Relaxed structures: P63/mmc Hf(10-10) on R3m Ga3PO7(11-20)

4 cells of Hf(10-10) on 2 of Ga3PO7(11-20), with [1-210] along [1-102]; the film is strained by +0.6% and −4.6% in the plane and +1.3% along its normal. The learned potential PET-MAD placed the film on the substrate, for up to three pairs of terminations. DFT then relaxed up to 6 Å on each side of the interface, with the rest of the substrate held and the rest of the film rigid, and the same atoms of each slab alone.

The interface (Ga30Hf40O70P10), relaxed in r2SCAN+rVV10:
150
Lattice="-2.1013 6.041 0 -8.0555 -6.041 0 0 0 46.08" pbc="T T F"
O -9.889 -0.449 6.675
O -4.811 -0.449 6.675
O -5.527 -3.869 6.995
O -2.55 2.172 6.995
Ga -6.077 0.81 7.151
Ga -0.999 0.81 7.151
O -7.478 -2.268 7.443
O -4.5 3.773 7.443
P -6.623 -3.423 8.005
Ga -8.656 -0.84 8.004
Ga -3.578 -0.84 8.004
P -3.646 2.618 8.005
O -7.708 -4.534 8.297
O -4.731 1.507 8.297
O -7.094 0.136 8.518
O -2.016 0.136 8.518
O -6.046 -3.177 9.399
O -3.069 2.864 9.399
O -9.592 -0.974 9.688
O -4.514 -0.974 9.688
Ga -5.839 0.369 9.909
Ga -0.76 0.369 9.909
Ga -4.837 -2.581 10.675
Ga -1.86 3.46 10.675
O -8.68 -4.021 10.769
O -5.703 2.02 10.769
O -6.979 -0.543 11.037
O -1.901 -0.543 11.037
Ga -7.51 -3.8 12.242
O -5.889 -2.884 12.242
O -8.58 -1.952 12.242
O -3.501 -1.952 12.242
P -7.884 -0.54 12.242
P -2.805 -0.54 12.242
O -9.015 0.465 12.242
O -3.936 0.465 12.242
Ga -4.533 2.241 12.242
O -2.912 3.157 12.242
O -7.052 -0.502 13.505
O -1.974 -0.502 13.505
O -8.64 -4.032 13.74
O -5.663 2.009 13.74
Ga -4.822 -2.622 13.78
Ga -1.845 3.419 13.78
Ga -5.872 0.398 14.649
Ga -0.794 0.398 14.649
O -9.691 -1.011 14.689
O -4.612 -1.011 14.689
O -6.001 -3.523 14.923
O -3.024 2.518 14.923
O -7.529 -4.973 16.187
P -6.833 -3.56 16.187
O -7.964 -2.556 16.187
Ga -8.561 -0.78 16.187
Ga -3.482 -0.78 16.187
O -6.94 0.136 16.187
O -1.861 0.136 16.187
O -4.552 1.068 16.187
P -3.856 2.481 16.187
O -4.987 3.486 16.187
O -6.001 -3.523 17.45
O -3.024 2.518 17.45
O -9.691 -1.011 17.685
O -4.612 -1.011 17.685
Ga -5.872 0.398 17.725
Ga -0.794 0.398 17.725
O -8.64 -4.032 18.634
Ga -4.822 -2.622 18.593
O -5.663 2.009 18.634
Ga -1.845 3.419 18.593
O -7.052 -0.502 18.868
O -1.974 -0.502 18.868
Ga -7.51 -3.8 20.132
O -5.889 -2.884 20.132
O -8.58 -1.952 20.132
O -3.501 -1.952 20.132
P -7.884 -0.54 20.132
P -2.805 -0.54 20.132
O -9.015 0.465 20.132
O -3.936 0.465 20.132
Ga -4.533 2.241 20.132
O -2.912 3.157 20.132
O -2.03 -0.534 21.428
O -7.024 -0.433 21.388
O -0.72 1.921 21.477
Ga -4.798 -2.647 21.666
O -5.557 2.051 21.687
Ga -1.814 3.431 21.66
O -9.733 -0.927 22.395
Ga -0.85 0.412 22.54
O -4.595 -1.065 22.632
Ga -5.792 0.418 22.561
O -5.654 -3.526 23.081
O -2.804 2.711 23.141
O -7.887 -2.446 23.229
Ga -8.464 -0.717 23.723
O -7.555 -4.879 23.856
P -6.955 -3.45 23.876
O -4.408 1.008 24.01
Ga -3.496 -0.814 24.107
O -1.821 -0.019 24.095
O -6.865 0.14 24.054
P -3.764 2.394 24.238
O -4.897 3.43 24.457
O -9.253 -1.118 25.315
O -6.748 -3.067 25.35
O -3.169 2.342 25.683
Ga -0.795 -0.089 25.766
Ga -6.528 0.888 25.801
O -4.063 -1.03 25.997
Hf -4.691 3.66 26.787
Hf -8.466 -0.882 27.146
Hf -3.514 0.712 27.112
Hf -7.102 -3.911 27.207
Hf -5.371 -1.508 27.816
Hf -0.929 -0.079 28.346
Hf -6.438 1.433 28.25
Hf -1.927 2.977 28.456
Hf -7.586 -2.346 29.889
Hf -3.182 -0.901 29.926
Hf -8.727 0.634 30.034
Hf -4.168 2.193 29.968
Hf -4.871 -3.126 30.987
Hf -5.903 -0.088 30.975
Hf -1.377 1.438 31.03
Hf -2.388 4.418 31.035
Hf -7.146 -3.872 32.837
Hf -8.197 -0.851 32.837
Hf -3.644 0.659 32.837
Hf -4.694 3.679 32.837
Hf -5.396 -1.606 33.789
Hf -0.843 -0.096 33.789
Hf -6.447 1.414 33.789
Hf -1.894 2.925 33.789
Hf -7.679 -2.354 35.601
Hf -3.126 -0.844 35.601
Hf -8.73 0.666 35.601
Hf -4.177 2.176 35.601
Hf -4.878 -3.112 36.618
Hf -5.929 -0.091 36.618
Hf -1.376 1.419 36.618
Hf -2.426 4.439 36.618
Hf -7.153 -3.858 38.387
Hf -8.204 -0.838 38.387
Hf -3.651 0.673 38.387
Hf -4.701 3.693 38.387
Hf -5.404 -1.595 39.372
Hf -0.851 -0.085 39.372
Hf -6.454 1.426 39.372
Hf -1.901 2.936 39.372

The strained slab of P63/mmc Hf(10-10) alone (Hf40), relaxed in r2SCAN+rVV10:
40
Lattice="-2.1013 6.041 0 -8.0555 -6.041 0 0 0 25.6" pbc="T T F"
Hf -7.166 -3.854 6.792
Hf -8.219 -0.825 6.793
Hf -3.662 0.676 6.793
Hf -4.718 3.706 6.791
Hf -5.419 -1.583 7.703
Hf -0.864 -0.072 7.7
Hf -6.465 1.44 7.702
Hf -1.915 2.949 7.705
Hf -7.689 -2.348 9.521
Hf -3.135 -0.838 9.521
Hf -8.739 0.673 9.522
Hf -4.186 2.183 9.521
Hf -4.887 -3.102 10.488
Hf -5.937 -0.081 10.487
Hf -1.385 1.429 10.488
Hf -2.435 4.449 10.488
Hf -7.161 -3.864 12.327
Hf -8.211 -0.843 12.327
Hf -3.658 0.667 12.327
Hf -4.709 3.688 12.327
Hf -5.411 -1.598 13.28
Hf -0.858 -0.088 13.28
Hf -6.461 1.423 13.28
Hf -1.908 2.933 13.28
Hf -7.694 -2.346 15.091
Hf -3.141 -0.836 15.091
Hf -8.744 0.674 15.091
Hf -4.191 2.184 15.091
Hf -4.893 -3.104 16.108
Hf -5.943 -0.083 16.108
Hf -1.39 1.427 16.108
Hf -2.441 4.447 16.108
Hf -7.168 -3.85 17.878
Hf -8.218 -0.829 17.878
Hf -3.665 0.681 17.878
Hf -4.716 3.701 17.878
Hf -5.418 -1.587 18.863
Hf -0.865 -0.077 18.863
Hf -6.469 1.434 18.863
Hf -1.916 2.944 18.863

The interface (Ga30Hf40O70P10), relaxed in r2SCAN+rVV10:
150
Lattice="-2.1013 6.041 0 -8.0555 -6.041 0 0 0 46.08" pbc="T T F"
O -9.192 -0.883 6.683
O -4.114 -0.883 6.683
O -6.218 -3.358 7.028
O -3.241 2.683 7.028
Ga -4.708 -2.436 7.089
Ga -1.731 3.604 7.089
O -8.33 -2.74 8.277
O -5.353 3.301 8.277
P -7.002 -3.528 8.378
Ga -8.475 -0.499 8.379
Ga -3.397 -0.499 8.379
O -6.841 0.133 8.405
O -1.763 0.133 8.405
P -4.025 2.513 8.378
O -7.435 -4.962 8.505
O -4.458 1.079 8.505
O -6.146 -3.065 9.52
O -3.169 2.976 9.52
O -9.595 -0.989 9.87
O -4.516 -0.989 9.87
Ga -5.859 0.363 9.894
Ga -0.781 0.363 9.894
O -8.673 -4.024 10.828
Ga -4.802 -2.57 10.805
O -5.696 2.017 10.828
Ga -1.825 3.471 10.805
O -7.01 -0.51 11.101
O -1.932 -0.51 11.101
Ga -7.51 -3.8 12.33
O -5.889 -2.884 12.33
O -8.58 -1.952 12.33
O -3.501 -1.952 12.33
P -7.884 -0.54 12.33
P -2.805 -0.54 12.33
O -9.015 0.465 12.33
O -3.936 0.465 12.33
Ga -4.533 2.241 12.33
O -2.912 3.157 12.33
O -7.052 -0.502 13.593
O -1.974 -0.502 13.593
O -8.64 -4.032 13.828
O -5.663 2.009 13.828
Ga -4.822 -2.622 13.868
Ga -1.845 3.419 13.868
Ga -5.872 0.398 14.737
Ga -0.794 0.398 14.737
O -9.691 -1.011 14.777
O -4.612 -1.011 14.777
O -6.001 -3.523 15.011
O -3.024 2.518 15.011
O -7.529 -4.973 16.275
P -6.833 -3.56 16.275
O -7.964 -2.556 16.275
Ga -8.561 -0.78 16.275
Ga -3.482 -0.78 16.275
O -6.94 0.136 16.275
O -1.861 0.136 16.275
O -4.552 1.068 16.275
P -3.856 2.481 16.275
O -4.987 3.486 16.275
O -6.001 -3.523 17.538
O -3.024 2.518 17.538
O -9.691 -1.011 17.773
O -4.612 -1.011 17.773
Ga -5.872 0.398 17.813
Ga -0.794 0.398 17.813
O -8.64 -4.032 18.722
Ga -4.822 -2.622 18.682
O -5.663 2.009 18.722
Ga -1.845 3.419 18.682
O -7.052 -0.502 18.956
O -1.974 -0.502 18.956
Ga -7.51 -3.8 20.22
O -5.889 -2.884 20.22
O -8.58 -1.952 20.22
O -3.501 -1.952 20.22
P -7.884 -0.54 20.22
P -2.805 -0.54 20.22
O -9.015 0.465 20.22
O -3.936 0.465 20.22
Ga -4.533 2.241 20.22
O -2.912 3.157 20.22
O -7.084 -0.544 21.504
O -1.975 -0.5 21.5
O -5.769 1.915 21.612
O -8.666 -4.032 21.715
Ga -4.79 -2.617 21.736
Ga -1.826 3.456 21.746
Ga -5.87 0.344 22.589
O -4.604 -1.012 22.699
O -3.022 2.282 22.656
O -6.269 -3.147 22.755
Ga -0.909 0.449 22.758
O -1.746 5.009 22.825
O -5.104 3.353 23.607
P -3.911 2.448 23.862
O -7.526 -4.872 24.023
P -6.936 -3.442 24.057
Ga -3.375 -0.955 24.119
O -6.892 0.203 24.128
Ga -8.597 -0.507 24.22
O -4.523 1.04 24.165
O -8.186 -2.514 24.327
O -1.941 0.164 24.337
O -3.129 2.97 25.052
O -5.985 -3.308 25.236
Ga -5.819 0.83 25.733
O -3.223 -1.433 26.049
Ga -8.963 -3.158 26.088
O -8.671 -0.222 26.134
Hf -2.328 0.365 26.645
Hf -3.665 3.346 27.05
Hf -6.114 -4.132 27.168
Hf -7.163 -1.115 27.385
Hf -4.278 -1.825 27.892
Hf -9.924 -0.539 27.875
Hf -5.335 1.108 28.261
Hf -0.828 2.349 28.458
Hf -2.17 -0.801 29.798
Hf -7.848 0.558 29.941
Hf -6.624 -2.495 30.013
Hf -3.218 2.09 30.071
Hf -9.51 -1.735 30.925
Hf -5.964 2.827 30.913
Hf -4.981 -0.201 30.973
Hf -8.462 -4.74 31.114
Hf -6.174 -3.982 32.818
Hf -7.224 -0.962 32.818
Hf -2.672 0.548 32.818
Hf -3.722 3.569 32.818
Hf -8.977 -3.227 33.77
Hf -4.424 -1.717 33.77
Hf -10.028 -0.207 33.77
Hf -5.475 1.304 33.77
Hf -6.707 -2.465 35.582
Hf -2.154 -0.955 35.582
Hf -7.758 0.556 35.582
Hf -3.204 2.066 35.582
Hf -8.459 -4.733 36.599
Hf -9.51 -1.712 36.599
Hf -4.957 -0.202 36.599
Hf -6.007 2.819 36.599
Hf -6.181 -3.969 38.368
Hf -7.231 -0.948 38.368
Hf -2.678 0.562 38.368
Hf -3.729 3.583 38.368
Hf -8.984 -3.216 39.353
Hf -4.431 -1.706 39.353
Hf -10.035 -0.195 39.353
Hf -5.482 1.315 39.353
